Relaxed structures from a DFT study of a proton bound to O at the 180° domain wall on (010) in polar orthorhombic (Pca21) HfO2

They can include metastable forms and reference structures, such as a clean host or a free molecule. Learned potentials proposed many of the starting structures, and made any amorphous part.

The defect with the wall at one place (HHf56O112, charge +1), relaxed in r2SCAN+rVV10:
169
Lattice="5.0433 5.2312 0 -5.0433 5.2312 0 -0.0003 0.0004 35.0607" pbc="T T T"
O -1.27 1.368 0.232
O -3.791 6.481 0.231
O 1.252 6.481 0.231
O -1.27 6.599 0.232
Hf 0.03 2.797 1.157
Hf -2.492 5.05 1.156
Hf 2.552 5.05 1.156
Hf 0.03 8.028 1.157
O -3.136 3.279 2.11
O 1.907 3.279 2.11
O -0.615 4.567 2.11
O -0.615 9.798 2.11
O -0.603 1.948 2.889
O -3.125 5.896 2.888
O 1.918 5.896 2.888
O -0.603 7.179 2.889
Hf 0.055 0.174 3.839
Hf 0.055 5.406 3.838
Hf -2.467 7.668 3.838
Hf 2.576 7.668 3.838
O -1.209 3.854 4.788
O -3.731 3.986 4.789
O 1.312 3.986 4.788
O -1.209 9.085 4.788
O 1.317 1.371 5.221
O -1.205 6.469 5.221
O 3.838 6.469 5.221
O 1.317 6.602 5.221
Hf 0.059 2.788 6.154
Hf -2.463 5.051 6.153
Hf 2.58 5.051 6.153
Hf 0.058 8.019 6.154
O -3.117 3.279 7.12
O 1.927 3.278 7.12
O -0.596 4.558 7.121
O -0.595 9.789 7.12
O -0.593 1.947 7.899
O -3.115 5.888 7.899
O 1.928 5.887 7.899
O -0.592 7.179 7.9
Hf 0.054 0.175 8.834
Hf 0.055 5.405 8.836
Hf -2.466 7.66 8.834
Hf 2.576 7.659 8.834
O 1.282 3.86 9.778
O -1.239 3.971 9.779
O 3.804 3.973 9.777
O 1.282 9.091 9.779
O 1.311 1.362 10.235
O -1.211 6.467 10.236
O 3.833 6.469 10.235
O 1.311 6.593 10.235
Hf 0.012 2.785 11.134
Hf -2.515 5.043 11.133
Hf 2.534 5.043 11.135
Hf 0.009 8.018 11.136
O -1.856 3.279 12.118
O 0.665 4.549 12.117
O -4.386 4.554 12.117
O -1.865 8.502 12.111
O 0.638 1.941 12.894
O -1.888 5.878 12.897
O 3.165 5.882 12.894
O 0.641 7.171 12.887
Hf -0.012 0.17 13.824
Hf -0.025 5.394 13.809
Hf -2.543 7.662 13.816
Hf 2.513 7.66 13.813
O 1.252 3.837 14.806
O -1.251 3.974 14.815
O 3.777 3.978 14.788
O 1.268 9.076 14.783
O -1.284 1.373 15.23
O -3.805 6.467 15.245
O 1.234 6.452 15.207
O -1.285 6.609 15.218
Hf -2.522 5.057 16.141
Hf 2.491 5.052 16.107
Hf 0.003 7.999 16.121
Hf -0.015 2.78 16.177
O 0.65 9.778 17.091
O -1.851 3.302 17.163
O 0.664 4.522 17.151
O -1.816 8.569 17.158
O -1.878 5.928 17.872
O 3.122 5.914 17.867
O 0.659 7.183 17.883
O 0.655 1.89 17.992
Hf 4.893 5.33 18.729
Hf -2.53 7.703 18.799
Hf -0.013 5.424 18.855
Hf 2.5 7.705 18.861
O 1.204 3.913 19.802
O -1.317 4.007 19.832
O 3.717 3.99 19.825
O 1.207 9.188 19.786
O -1.191 1.373 20.203
O 1.274 6.536 20.246
O -1.248 6.61 20.192
O 1.45 1.544 20.619
Hf -0.106 2.876 21.249
Hf -2.56 4.985 21.24
Hf 2.471 5.086 21.19
H -2.931 7.299 21.185
Hf -0.048 8.026 21.195
O 3.036 3.221 22.102
O 0.583 9.81 22.144
O -1.962 3.272 22.175
O 0.582 4.615 22.157
O -1.944 5.921 22.913
O 3.112 5.903 22.909
O 0.582 7.193 22.916
O 0.521 2.002 22.988
Hf -0.069 0.193 23.9
Hf -0.078 5.424 23.916
Hf -2.61 7.689 23.937
Hf 2.443 7.665 23.942
O 1.182 3.871 24.848
O -1.342 4.003 24.832
O 3.701 4.001 24.817
O 1.183 9.089 24.838
O -3.841 6.476 25.266
O 1.195 6.477 25.258
O -1.326 6.619 25.258
O 3.715 6.606 25.269
Hf -0.072 2.798 26.239
Hf -2.592 5.064 26.239
Hf 2.454 5.062 26.241
Hf -0.072 8.033 26.238
O -1.915 3.299 27.182
O 3.129 3.301 27.179
O 0.607 4.56 27.187
O 0.605 9.793 27.184
O 0.621 1.938 27.924
O -1.899 5.924 27.924
O 3.141 5.921 27.93
O 0.623 7.169 27.921
Hf -0.055 0.18 28.921
Hf -0.054 5.411 28.92
Hf -2.576 7.68 28.92
Hf 2.467 7.679 28.92
O 1.204 3.856 29.85
O -1.318 4.002 29.848
O 3.725 4.001 29.848
O 1.203 9.087 29.849
O -1.308 1.383 30.274
O -3.829 6.475 30.272
O 1.213 6.475 30.272
O -1.309 6.615 30.273
Hf -0.053 2.797 31.24
Hf -2.575 5.06 31.238
Hf 2.468 5.06 31.239
Hf -0.054 8.028 31.239
O -1.915 3.286 32.179
O 3.128 3.286 32.179
O 0.607 4.57 32.179
O 0.607 9.801 32.179
O 0.625 1.952 32.955
O -1.896 5.901 32.955
O 3.147 5.901 32.955
O 0.624 7.184 32.955
Hf -0.022 0.183 33.92
Hf -0.022 5.415 33.92
Hf -2.544 7.668 33.92
Hf 2.499 7.668 33.92
O -1.242 3.865 34.835
O -3.764 3.985 34.835
O 1.279 3.985 34.835
O -1.242 9.096 34.835

The defect with the wall at one place (HHf56O112, charge +1), relaxed in r2SCAN+rVV10:
169
Lattice="5.0433 5.2312 0 -5.0433 5.2312 0 -0.0003 0.0004 35.0607" pbc="T T T"
O 1.159 1.259 0.22
O 1.159 6.491 0.22
O -1.363 6.614 0.22
O 3.681 6.616 0.221
Hf -0.058 2.81 1.117
Hf -2.585 5.067 1.118
Hf 2.461 5.065 1.121
Hf -0.064 8.04 1.12
O 1.813 3.299 2.101
O -0.718 4.573 2.103
O 4.335 4.581 2.096
O 1.805 8.535 2.103
O -0.685 1.974 2.881
O -3.211 5.911 2.879
O 1.83 5.913 2.872
O -0.694 7.202 2.879
Hf -0.029 0.191 3.8
Hf -0.042 5.423 3.798
Hf -2.561 7.683 3.809
Hf 2.496 7.69 3.793
O -1.322 3.879 4.8
O -3.825 4.016 4.791
O 1.203 4.008 4.768
O -1.306 9.106 4.773
O 1.233 1.386 5.229
O -1.289 6.48 5.215
O 3.756 6.475 5.203
O 1.237 6.632 5.192
Hf -0.05 2.796 6.126
Hf 2.468 5.085 6.105
Hf -0.021 8.032 6.092
Hf -2.558 5.073 6.162
O 1.821 3.306 7.076
O 4.287 4.516 7.142
O -0.721 4.551 7.148
O 1.806 8.562 7.136
O -0.694 1.926 7.858
O 1.811 5.901 7.868
O -0.652 7.17 7.852
O -3.228 5.962 7.978
Hf -2.423 7.754 8.713
Hf -0.044 0.15 8.784
Hf -0.03 5.379 8.846
Hf 2.483 7.66 8.84
O -1.258 3.846 9.818
O -3.779 3.94 9.787
O 1.261 3.895 9.772
O -1.249 9.093 9.812
O -1.383 6.48 10.188
O 1.195 6.548 10.231
O 3.717 6.473 10.176
O 1.018 1.078 10.604
H 0.356 0.554 11.168
Hf -0.016 2.867 11.225
Hf -2.468 4.978 11.234
Hf 2.516 5.058 11.18
Hf -0.002 7.998 11.175
O 1.884 3.274 12.13
O 1.886 8.469 12.142
O -0.57 9.861 12.089
O -0.613 4.58 12.161
O -0.632 1.932 12.899
O 1.886 5.89 12.901
O -0.644 7.181 12.894
O -3.096 5.851 12.974
Hf 0.035 0.163 13.922
Hf 0.026 5.418 13.927
Hf -2.505 7.66 13.886
Hf 2.547 7.659 13.901
O -1.234 3.85 14.817
O -3.757 3.981 14.834
O 1.285 3.995 14.824
O -1.232 9.082 14.804
O 3.794 6.464 15.243
O 1.273 6.607 15.243
O 1.266 1.377 15.251
O -1.247 6.478 15.254
Hf 0.016 2.789 16.224
Hf -2.504 5.055 16.224
Hf 2.539 5.051 16.224
Hf 0.014 8.021 16.226
O 1.862 3.292 17.17
O -0.661 4.554 17.168
O 4.382 4.551 17.165
O 1.861 8.524 17.173
O -0.677 1.929 17.909
O -3.197 5.915 17.91
O 1.844 5.915 17.907
O -0.674 7.163 17.915
Hf 0.001 0.173 18.905
Hf 0 5.405 18.906
Hf -2.521 7.673 18.906
Hf 2.522 7.673 18.906
O -1.257 3.851 19.834
O -3.779 3.997 19.835
O 1.265 3.997 19.834
O -1.257 9.083 19.834
O 1.254 1.378 20.258
O -1.267 6.47 20.26
O 3.777 6.469 20.258
O 1.255 6.609 20.258
Hf 0 2.793 21.224
Hf -2.522 5.056 21.225
Hf 2.522 5.057 21.225
Hf 0 8.024 21.224
O 1.862 3.283 22.165
O -0.66 4.567 22.165
O 4.384 4.567 22.165
O 1.861 8.514 22.165
O -0.678 1.952 22.94
O -3.199 5.901 22.941
O 1.844 5.9 22.941
O -0.678 7.183 22.941
Hf -0.031 0.185 23.905
Hf -0.031 5.416 23.905
Hf -2.552 7.67 23.905
Hf 2.491 7.67 23.906
O 1.19 3.868 24.821
O -1.332 3.989 24.82
O 3.711 3.989 24.82
O 1.19 9.099 24.821
O 1.217 1.372 25.277
O -1.304 6.485 25.278
O 3.739 6.485 25.278
O 1.217 6.603 25.277
Hf -0.083 2.803 26.202
Hf -2.604 5.056 26.203
Hf 2.439 5.056 26.203
Hf -0.083 8.034 26.202
O -1.959 3.286 27.156
O 3.084 3.286 27.156
O 0.562 4.574 27.156
O 0.562 9.806 27.156
O 0.551 1.957 27.935
O -1.972 5.905 27.935
O 3.072 5.905 27.935
O 0.551 7.188 27.935
Hf -0.107 0.185 28.883
Hf -0.107 5.416 28.883
Hf -2.629 7.679 28.884
Hf 2.415 7.679 28.884
O 1.158 3.867 29.834
O -1.364 3.999 29.834
O 3.679 3.999 29.834
O 1.158 9.098 29.834
O 1.152 1.251 30.267
O 1.152 6.482 30.267
O -1.369 6.615 30.267
O 3.674 6.615 30.267
Hf -0.111 2.803 31.199
Hf -2.632 5.065 31.199
Hf 2.411 5.066 31.199
Hf -0.111 8.034 31.198
O -1.978 3.295 32.166
O 3.065 3.295 32.165
O 0.543 4.574 32.166
O 0.542 9.806 32.166
O 0.541 1.966 32.945
O -1.981 5.905 32.945
O 3.062 5.905 32.946
O 0.541 7.197 32.945
Hf -0.107 0.193 33.88
Hf -0.106 5.426 33.88
Hf -2.628 7.679 33.88
Hf 2.415 7.679 33.882
O -1.335 3.882 34.825
O 3.709 3.88 34.823
O 1.187 3.993 34.824
O 1.187 9.224 34.823

The defect with the wall at one place (HHf56O112, charge +1), relaxed in r2SCAN+rVV10:
169
Lattice="5.0433 5.2312 0 -5.0433 5.2312 0 -0.0003 0.0004 35.0607" pbc="T T T"
O -1.27 1.365 0.232
O -3.791 6.474 0.231
O 1.252 6.474 0.231
O -1.27 6.596 0.232
Hf 0.031 2.792 1.144
Hf -2.49 5.046 1.143
Hf 2.553 5.046 1.143
Hf 0.031 8.023 1.144
O -3.136 3.276 2.11
O 1.907 3.276 2.11
O -0.615 4.56 2.11
O -0.616 9.791 2.111
O -0.597 1.945 2.889
O -3.12 5.889 2.889
O 1.924 5.889 2.888
O -0.597 7.176 2.889
Hf 0.059 0.17 3.824
Hf 0.059 5.401 3.825
Hf -2.462 7.662 3.824
Hf 2.58 7.662 3.824
O -1.21 3.85 4.788
O -3.732 3.981 4.787
O 1.312 3.98 4.789
O -1.209 9.081 4.79
O -1.198 6.462 5.221
O 3.846 6.463 5.22
O -3.719 6.598 5.222
O 1.324 6.597 5.221
Hf 0.061 2.781 6.138
Hf -2.463 5.046 6.14
Hf 2.585 5.046 6.141
Hf 0.061 8.013 6.142
O -3.11 3.272 7.114
O 1.926 3.277 7.122
O -0.601 4.546 7.122
O -0.589 9.783 7.123
O -0.581 1.942 7.899
O -3.107 5.878 7.907
O 1.936 5.878 7.901
O -0.589 7.172 7.896
Hf 0.063 0.17 8.83
Hf 0.057 5.398 8.817
Hf -2.466 7.654 8.823
Hf 2.592 7.658 8.817
O 1.283 3.853 9.782
O -1.219 3.956 9.795
O 3.807 3.962 9.767
O 1.299 9.085 9.764
O -1.204 6.463 10.229
O 3.84 6.464 10.24
O 1.316 6.591 10.222
O 1.319 1.371 10.258
Hf -2.499 5.045 11.129
Hf 2.516 5.046 11.093
Hf 0.024 8.006 11.108
Hf 0.012 2.788 11.163
O -1.859 3.28 12.13
O 0.654 4.541 12.118
O -1.832 8.546 12.12
O 0.64 9.798 12.057
O -1.894 5.91 12.881
O 3.109 5.897 12.873
O 0.643 7.2 12.889
O 0.646 1.903 12.996
Hf 4.902 5.335 13.717
Hf -0.007 5.427 13.842
Hf -2.523 7.697 13.786
Hf 2.506 7.701 13.848
O 1.216 3.919 14.782
O -1.306 3.998 14.812
O 3.728 3.982 14.804
O 1.218 9.197 14.766
O -1.181 1.367 15.194
O 1.286 6.541 15.236
O -1.236 6.603 15.185
O 1.464 1.55 15.606
Hf -0.097 2.877 16.232
Hf -2.548 4.987 16.221
Hf 2.483 5.085 16.171
H -2.918 7.304 16.174
Hf -0.036 8.027 16.177
O 3.043 3.221 17.085
O 0.589 4.617 17.138
O 0.591 9.812 17.125
O -1.955 3.272 17.157
O -1.939 5.92 17.898
O 3.116 5.902 17.893
O 0.586 7.195 17.901
O 0.526 2.003 17.972
Hf -0.064 0.193 18.883
Hf -0.073 5.425 18.899
Hf -2.604 7.69 18.921
Hf 2.449 7.666 18.924
O 1.187 3.872 19.831
O -1.336 4.003 19.815
O 3.706 4.001 19.8
O 1.188 9.09 19.821
O -3.835 6.476 20.248
O 1.201 6.477 20.241
O -1.32 6.62 20.241
O -1.322 1.375 20.252
Hf -0.067 2.798 21.222
Hf -2.586 5.064 21.222
Hf 2.459 5.063 21.224
Hf -0.066 8.033 21.222
O -1.908 3.3 22.168
O 3.136 3.303 22.165
O 0.614 4.559 22.172
O 0.613 9.792 22.169
O 0.626 1.938 22.906
O -1.895 5.925 22.906
O 3.147 5.923 22.911
O 0.628 7.168 22.903
Hf -0.054 0.179 23.904
Hf -0.053 5.41 23.903
Hf -2.575 7.682 23.902
Hf 2.468 7.681 23.903
O 1.203 3.851 24.839
O -1.319 4.007 24.838
O 3.724 4.006 24.837
O 1.202 9.083 24.838
O -1.307 1.39 25.254
O -3.828 6.469 25.252
O 1.214 6.469 25.252
O -1.308 6.622 25.253
Hf -0.051 2.793 26.227
Hf -2.573 5.064 26.226
Hf 2.47 5.064 26.226
Hf -0.051 8.024 26.227
O -1.892 3.301 27.185
O 3.152 3.301 27.185
O 0.631 4.555 27.185
O 0.631 9.786 27.185
O 0.641 1.934 27.921
O -1.88 5.92 27.921
O 3.162 5.919 27.921
O 0.64 7.166 27.922
Hf -0.04 0.176 28.906
Hf -0.04 5.407 28.906
Hf -2.561 7.677 28.905
Hf 2.482 7.676 28.905
O 1.221 3.852 29.849
O -1.3 3.998 29.849
O 3.743 3.998 29.849
O 1.221 9.083 29.849
O -1.299 1.38 30.272
O -3.82 6.47 30.272
O 1.223 6.47 30.272
O -1.299 6.611 30.272
Hf -0.041 2.792 31.226
Hf -2.563 5.056 31.224
Hf 2.48 5.056 31.225
Hf -0.041 8.023 31.226
O -1.904 3.283 32.179
O 3.139 3.283 32.179
O 0.619 4.563 32.179
O 0.619 9.795 32.179
O 0.628 1.95 32.955
O -1.893 5.895 32.955
O 3.15 5.895 32.955
O 0.628 7.181 32.955
Hf -0.019 0.179 33.907
Hf -0.019 5.41 33.906
Hf -2.541 7.664 33.906
Hf 2.503 7.664 33.906
O -1.243 3.862 34.834
O -3.765 3.978 34.835
O 1.279 3.978 34.835
O -1.242 9.094 34.834

The defect with the wall at one place (HHf56O112, charge +1), relaxed in r2SCAN+rVV10:
169
Lattice="5.0433 5.2312 0 -5.0433 5.2312 0 -0.0003 0.0004 35.0607" pbc="T T T"
O -1.28 1.37 0.231
O -3.802 6.48 0.232
O 1.241 6.48 0.232
O -1.28 6.601 0.23
Hf 0.018 2.799 1.144
Hf -2.503 5.054 1.145
Hf 2.54 5.054 1.145
Hf 0.019 8.03 1.143
O -3.155 3.288 2.113
O 1.889 3.288 2.113
O -0.632 4.568 2.113
O -0.632 9.799 2.113
O -0.617 1.957 2.889
O -3.138 5.901 2.889
O 1.906 5.901 2.889
O -0.617 7.188 2.888
Hf 0.039 0.183 3.825
Hf 0.041 5.415 3.825
Hf -2.481 7.677 3.825
Hf 2.562 7.677 3.826
O -1.231 3.862 4.796
O -3.752 4.001 4.795
O 1.291 4.001 4.797
O -1.231 9.093 4.795
O 1.303 1.39 5.218
O -1.219 6.472 5.219
O 3.825 6.474 5.221
O 1.302 6.623 5.218
Hf 0.037 2.796 6.144
Hf -2.489 5.07 6.144
Hf 2.557 5.068 6.147
Hf 0.033 8.028 6.145
O -3.174 3.317 7.147
O 1.876 3.313 7.146
O -0.654 4.551 7.146
O -0.645 9.788 7.146
O -0.628 1.953 7.888
O -3.155 5.921 7.886
O 1.886 5.924 7.88
O -0.638 7.181 7.883
Hf 0.05 0.182 8.828
Hf 0.038 5.417 8.82
Hf -2.481 7.682 8.832
Hf 2.572 7.69 8.821
O -1.238 3.871 9.825
O -3.743 4.015 9.824
O 1.286 4.007 9.798
O -1.225 9.093 9.808
O -1.206 6.473 10.233
O 3.837 6.475 10.228
O 1.316 6.629 10.22
O 1.318 1.387 10.253
Hf 2.553 5.079 11.131
Hf 0.055 8.02 11.132
Hf 0.04 2.801 11.15
Hf -2.47 5.073 11.182
O 1.914 3.3 12.114
O -0.646 9.782 12.145
O -3.148 3.32 12.161
O -0.624 4.562 12.161
O -0.589 1.944 12.898
O 1.933 5.907 12.896
O -0.586 7.195 12.892
O -3.139 5.924 13.003
Hf 0.03 0.132 13.79
Hf -2.407 7.722 13.78
Hf 2.597 7.676 13.839
Hf 0.075 5.394 13.864
O -3.765 3.905 14.802
O -1.245 3.949 14.807
O 1.271 3.88 14.777
O 3.805 3.964 14.802
O -1.104 1.222 15.24
O -1.155 6.429 15.236
O 1.371 6.627 15.248
O -3.497 6.796 15.547
Hf -0.049 2.844 16.239
Hf -2.483 4.96 16.211
Hf 2.536 5.064 16.166
H -2.859 7.329 16.155
Hf 0.018 8 16.179
O 0.62 4.593 17.123
O -1.982 8.405 17.056
O 0.63 9.783 17.13
O -1.898 3.236 17.156
O -1.915 5.88 17.917
O 3.14 5.86 17.904
O 0.615 7.17 17.914
O 0.574 1.96 17.956
Hf -0.026 0.158 18.883
Hf -0.04 5.396 18.897
Hf 2.481 7.638 18.923
Hf -2.567 7.654 18.918
O 1.22 3.842 19.823
O -1.302 3.973 19.817
O 3.741 3.967 19.794
O 1.224 9.062 19.824
O -1.287 1.348 20.249
O 1.234 6.45 20.243
O -3.802 6.453 20.246
O -1.285 6.59 20.246
Hf -0.037 2.774 21.219
Hf -2.555 5.038 21.222
Hf 2.49 5.036 21.22
Hf -0.035 8.007 21.22
O -1.88 3.276 22.168
O 0.642 4.537 22.169
O -1.879 8.51 22.162
O 0.638 9.77 22.167
O 0.649 1.916 22.905
O -1.873 5.904 22.907
O 3.168 5.901 22.908
O 0.65 7.146 22.904
Hf -0.033 0.159 23.901
Hf -0.032 5.389 23.901
Hf -2.555 7.662 23.901
Hf 2.488 7.662 23.902
O 1.221 3.833 24.838
O -1.301 3.99 24.837
O 3.742 3.989 24.836
O 1.221 9.065 24.837
O -1.289 1.372 25.253
O -3.811 6.453 25.252
O 1.231 6.452 25.252
O -1.29 6.604 25.252
Hf -0.036 2.779 26.224
Hf -2.557 5.048 26.225
Hf 2.486 5.048 26.225
Hf -0.036 8.01 26.224
O -1.878 3.288 27.185
O 3.166 3.288 27.185
O 0.643 4.542 27.185
O 0.643 9.774 27.184
O 0.65 1.923 27.921
O -1.873 5.909 27.921
O 3.171 5.909 27.921
O 0.65 7.154 27.921
Hf -0.034 0.167 28.904
Hf -0.033 5.397 28.904
Hf -2.556 7.668 28.905
Hf 2.487 7.669 28.905
O 1.224 3.845 29.849
O -1.298 3.992 29.849
O 3.746 3.992 29.849
O 1.224 9.076 29.849
O -1.296 1.374 30.271
O -3.818 6.464 30.271
O 1.226 6.464 30.271
O -1.296 6.605 30.271
Hf -0.041 2.788 31.224
Hf -2.562 5.052 31.224
Hf 2.481 5.052 31.224
Hf -0.041 8.02 31.224
O -1.905 3.281 32.179
O 3.139 3.281 32.179
O 0.616 4.562 32.178
O 0.616 9.794 32.178
O 0.623 1.95 32.955
O -1.899 5.896 32.955
O 3.144 5.896 32.955
O 0.623 7.181 32.955
Hf -0.027 0.181 33.904
Hf -0.027 5.412 33.904
Hf -2.549 7.667 33.906
Hf 2.495 7.667 33.906
O -1.253 3.868 34.836
O -3.774 3.983 34.835
O 1.269 3.983 34.835
O -1.253 9.099 34.836

The defect with the wall at one place (HHf56O112, charge +1), relaxed in r2SCAN+rVV10:
169
Lattice="5.0433 5.2312 0 -5.0433 5.2312 0 -0.0003 0.0004 35.0607" pbc="T T T"
O 1.182 1.246 0.225
O 1.182 6.478 0.225
O -1.34 6.598 0.224
O 3.703 6.598 0.224
Hf -0.04 2.795 1.138
Hf -2.562 5.049 1.139
Hf 2.481 5.05 1.138
Hf -0.04 8.027 1.138
O 1.833 3.281 2.1
O -0.688 4.564 2.101
O 4.355 4.564 2.1
O 1.833 8.512 2.1
O -0.674 1.95 2.877
O -3.195 5.895 2.877
O 1.849 5.895 2.877
O -0.673 7.182 2.877
Hf -0.018 0.176 3.816
Hf -0.017 5.407 3.817
Hf -2.538 7.67 3.816
Hf 2.504 7.67 3.817
O -1.287 3.854 4.779
O -3.808 3.992 4.779
O 1.235 3.992 4.781
O -1.287 9.085 4.779
O 1.244 1.382 5.203
O -1.277 6.465 5.204
O 3.766 6.466 5.205
O 1.244 6.613 5.204
Hf -0.021 2.787 6.13
Hf -2.546 5.061 6.13
Hf 2.501 5.059 6.134
Hf -0.023 8.02 6.132
O 1.816 3.304 7.129
O -0.709 4.54 7.128
O 4.343 4.546 7.127
O 1.814 8.537 7.13
O -0.688 1.935 7.866
O -3.208 5.909 7.863
O 1.834 5.911 7.862
O -0.69 7.169 7.862
Hf -0.005 0.174 8.815
Hf -0.013 5.403 8.802
Hf -2.532 7.677 8.812
Hf 2.523 7.68 8.802
O -1.276 3.843 9.801
O -3.796 4.006 9.812
O 1.233 4.005 9.79
O -1.281 9.086 9.79
O 1.262 1.397 10.201
O -1.253 6.46 10.21
O 3.785 6.457 10.224
O 1.267 6.63 10.192
Hf -0.016 2.786 11.132
Hf 2.483 5.081 11.129
Hf 0.006 8.014 11.104
Hf -2.519 5.069 11.161
O 1.79 3.325 12.131
O -0.701 4.522 12.18
O 4.266 4.488 12.164
O 1.782 8.565 12.198
O -3.18 5.922 12.85
O -0.63 7.151 12.848
O -0.653 1.924 12.903
O 1.849 5.939 12.865
Hf -2.375 7.766 13.724
Hf -0.002 0.062 13.797
Hf 0.008 5.4 13.865
Hf 2.536 7.679 13.857
H 0.405 2.153 14.15
O 1.047 1.747 14.844
O -1.198 9.047 14.839
O -1.206 3.785 14.876
O -3.735 4.137 14.904
O 1.318 4.16 14.851
O -1.368 6.446 15.219
O 3.785 6.396 15.223
O 1.229 6.718 15.216
Hf 2.527 5.109 16.222
Hf 0.006 2.824 16.34
Hf -2.433 5.001 16.283
Hf -0.005 8.033 16.256
O 1.839 3.287 17.159
O 4.334 4.54 17.204
O -0.672 4.551 17.223
O 1.844 8.512 17.21
O -3.33 5.975 17.798
O 1.78 5.914 17.936
O -0.737 7.142 17.924
O -0.758 1.931 17.953
Hf -0.071 0.166 18.925
Hf -2.575 7.673 18.913
Hf -0.04 5.426 18.976
Hf 2.454 7.657 18.952
O 1.163 3.854 19.826
O -1.363 3.991 19.831
O 3.676 3.977 19.833
O 1.156 9.095 19.825
O 1.2 1.351 20.241
O -1.336 6.489 20.282
O 3.713 6.472 20.293
O 1.189 6.593 20.303
Hf -0.104 2.786 21.229
Hf -2.628 5.049 21.238
Hf 2.421 5.039 21.247
Hf -0.109 8.033 21.244
O -1.978 3.271 22.159
O 3.068 3.275 22.171
O 0.541 4.563 22.159
O 0.542 9.801 22.163
O 0.555 1.934 22.925
O -1.972 5.899 22.937
O 3.067 5.899 22.943
O 0.544 7.174 22.941
Hf -0.113 0.172 23.92
Hf -0.111 5.402 23.916
Hf -2.633 7.667 23.922
Hf 2.409 7.671 23.917
O 1.144 3.847 24.839
O -1.377 3.993 24.84
O 3.667 3.992 24.843
O 1.144 9.081 24.841
O 1.158 1.235 25.265
O 1.159 6.465 25.266
O -1.363 6.606 25.267
O 3.681 6.609 25.265
Hf -0.11 2.788 26.234
Hf -2.631 5.054 26.235
Hf 2.412 5.055 26.234
Hf -0.109 8.018 26.234
O -1.956 3.292 27.186
O 3.087 3.291 27.186
O 0.566 4.551 27.186
O 0.566 9.782 27.186
O 0.575 1.929 27.927
O -1.947 5.912 27.928
O 3.096 5.913 27.927
O 0.575 7.161 27.928
Hf -0.103 0.171 28.912
Hf -0.103 5.402 28.912
Hf -2.625 7.672 28.912
Hf 2.418 7.671 28.912
O 1.155 3.849 29.847
O -1.367 3.994 29.847
O 3.677 3.994 29.847
O 1.155 9.081 29.847
O 1.159 1.237 30.273
O 1.159 6.468 30.273
O -1.362 6.606 30.273
O 3.681 6.606 30.273
Hf -0.108 2.791 31.226
Hf -2.629 5.053 31.226
Hf 2.414 5.053 31.226
Hf -0.108 8.022 31.226
O -1.973 3.28 32.174
O 3.07 3.28 32.174
O 0.548 4.564 32.174
O 0.548 9.795 32.174
O 0.559 1.95 32.951
O -1.963 5.895 32.952
O 3.08 5.895 32.951
O 0.559 7.181 32.951
Hf -0.089 0.18 33.904
Hf -0.089 5.411 33.904
Hf -2.611 7.665 33.905
Hf 2.433 7.665 33.904
O -1.312 3.863 34.827
O -3.834 3.982 34.827
O 1.209 3.982 34.827
O -1.312 9.095 34.827
